Relaxed crystal structures

K3Gd(BO3)2 (Pnma), relaxed in r2SCAN:
{"group": "Pnma", "cell": {"a": 8.949, "b": 7.083, "c": 11.129}, "sites": [["K", "4c", 0.0607, 0.25, 0.1317], ["K", "8d", 0.1971, 0.0043, 0.4033], ["Gd", "4c", 0.1272, 0.25, 0.6697], ["B", "4c", 0.4111, 0.25, 0.115], ["B", "4c", 0.4383, 0.25, 0.6265], ["O", "4c", 0.0904, 0.25, 0.8847], ["O", "4c", 0.3386, 0.25, 0.5336], ["O", "4c", 0.3795, 0.25, 0.7431], ["O", "4c", 0.4912, 0.25, 0.0084], ["O", "8d", 0.1279, 0.5803, 0.6689]]}

Cs2NaGdH6 (Fm-3m), relaxed in r2SCAN:
{"group": "Fm-3m", "cell": {"a": 9.3}, "sites": [["Cs", "8c", 0.25, 0.25, 0.25], ["Na", "4b", 0.5, 0.5, 0.5], ["Gd", "4a", 0, 0, 0], ["H", "24e", 0.2388, 0, 0]]}

Ba2GdO3F (P4/nmm), relaxed in r2SCAN:
{"group": "P4/nmm", "origin": 2, "cell": {"a": 4.417, "c": 13.719}, "sites": [["Ba", "2c", 0.25, 0.25, 0.8984], ["Ba", "2c", 0.25, 0.25, 0.6197], ["Gd", "2c", 0.25, 0.25, 0.2399], ["O", "2c", 0.25, 0.25, 0.0785], ["O", "4f", 0.75, 0.25, 0.2656], ["F", "2c", 0.25, 0.25, 0.4279]]}

Li3GdN2 (Ia-3), relaxed in r2SCAN:
{"group": "Ia-3", "cell": {"a": 10.51}, "sites": [["Li", "48e", 0.1618, 0.4007, 0.1091], ["Gd", "16c", 0.127, 0.127, 0.127], ["N", "8a", 0, 0, 0], ["N", "24d", 0.2564, 0, 0.25]]}

K3GdSc2O6 (C2/m), relaxed in r2SCAN:
{"group": "C2/m", "cell": {"a": 5.743, "b": 9.948, "c": 6.436, "beta": 107.3}, "sites": [["Gd", "2a", 0, 0, 0], ["Sc", "4g", 0, 0.3334, 0], ["K", "2d", 0, 0.5, 0.5], ["K", "4h", 0, 0.1679, 0.5], ["O", "4i", 0.7081, 0, 0.1813], ["O", "8j", 0.2365, 0.1761, 0.1811]]}

Cs3GdSc2O6 (C2/m), relaxed in r2SCAN:
{"group": "C2/m", "cell": {"a": 5.916, "b": 10.242, "c": 7.047, "beta": 106.22}, "sites": [["Gd", "2a", 0, 0, 0], ["Sc", "4g", 0, 0.3336, 0], ["Cs", "2d", 0, 0.5, 0.5], ["Cs", "4h", 0, 0.1672, 0.5], ["O", "4i", 0.7011, 0, 0.1587], ["O", "8j", 0.2291, 0.1759, 0.1596]]}

Rb3GdMgHfO6 (C2), relaxed in r2SCAN:
{"group": "C2", "cell": {"a": 5.794, "b": 10.039, "c": 6.73, "beta": 106.6}, "sites": [["Gd", "2a", 0, 0, 0], ["Hf", "2a", 0, 0.3336, 0], ["Mg", "2a", 0, 0.6666, 0], ["Rb", "2b", 0, 0.5042, 0.5], ["Rb", "2b", 0, 0.1661, 0.5], ["Rb", "2b", 0, 0.8312, 0.5], ["O", "4c", 0.7056, 0.9925, 0.172], ["O", "4c", 0.2223, 0.1798, 0.1711], ["O", "4c", 0.2449, 0.8284, 0.1732]]}

Rb3GdHf2O4N2 (C2/m), relaxed in r2SCAN:
{"group": "C2/m", "cell": {"a": 5.867, "b": 10.143, "c": 6.868, "beta": 106.76}, "sites": [["Gd", "2a", 0, 0, 0], ["Hf", "4g", 0, 0.3458, 0], ["Rb", "2d", 0, 0.5, 0.5], ["Rb", "4h", 0, 0.1701, 0.5], ["N", "4i", 0.7005, 0, 0.1702], ["O", "8j", 0.2389, 0.1762, 0.1658]]}

Rb3GdSc2O6 (C2/m), relaxed in HSE06:
{"group": "C2/m", "cell": {"a": 5.8, "b": 10.043, "c": 6.729, "beta": 106.68}, "sites": [["Gd", "2a", 0, 0, 0], ["Sc", "4g", 0, 0.3335, 0], ["Rb", "2d", 0, 0.5, 0.5], ["Rb", "4h", 0, 0.1673, 0.5], ["O", "4i", 0.7043, 0, 0.17], ["O", "8j", 0.233, 0.1762, 0.1704]]}

Rb3GdSc2O6 (I-42d), relaxed in HSE06:
{"group": "I-42d", "cell": {"a": 6.039, "c": 26.828}, "sites": [["Gd", "4a", 0, 0, 0], ["Sc", "8c", 0, 0, 0.3364], ["Rb", "4b", 0, 0, 0.5], ["Rb", "8c", 0, 0, 0.1631], ["O", "8d", 0.631, 0.25, 0.125], ["O", "16e", 0.2619, 0.1339, 0.0458]]}
